Relaxed crystal structures

CaPb3 (Pm-3m), relaxed in r2SCAN:
{"group": "Pm-3m", "cell": {"a": 4.915}, "sites": [["Ca", "1a", 0, 0, 0], ["Pb", "3c", 0, 0.5, 0.5]]}

ZrPb3 (Pm-3m), relaxed in PBE:
{"group": "Pm-3m", "cell": {"a": 4.798}, "sites": [["Zr", "1a", 0, 0, 0], ["Pb", "3c", 0, 0.5, 0.5]]}

Pb3Bi (Pm-3m), relaxed in r2SCAN:
{"group": "Pm-3m", "cell": {"a": 5.023}, "sites": [["Bi", "1a", 0, 0, 0], ["Pb", "3c", 0, 0.5, 0.5]]}

AuPb3 (Pm-3m), relaxed in r2SCAN:
{"group": "Pm-3m", "cell": {"a": 4.774}, "sites": [["Au", "1a", 0, 0, 0], ["Pb", "3c", 0, 0.5, 0.5]]}

CaPb3N (Pm-3m), relaxed in PBE:
{"group": "Pm-3m", "cell": {"a": 5.127}, "sites": [["Ca", "1a", 0, 0, 0], ["Pb", "3c", 0, 0.5, 0.5], ["N", "1b", 0.5, 0.5, 0.5]]}

TlPb3 (Pm-3m), relaxed in r2SCAN:
{"group": "Pm-3m", "cell": {"a": 4.973}, "sites": [["Tl", "1a", 0, 0, 0], ["Pb", "3c", 0, 0.5, 0.5]]}

ZrPb3 (Pm-3m), no spin, relaxed in r2SCAN:
{"group": "Pm-3m", "cell": {"a": 4.761}, "sites": [["Zr", "1a", 0, 0, 0], ["Pb", "3c", 0, 0.5, 0.5]]}
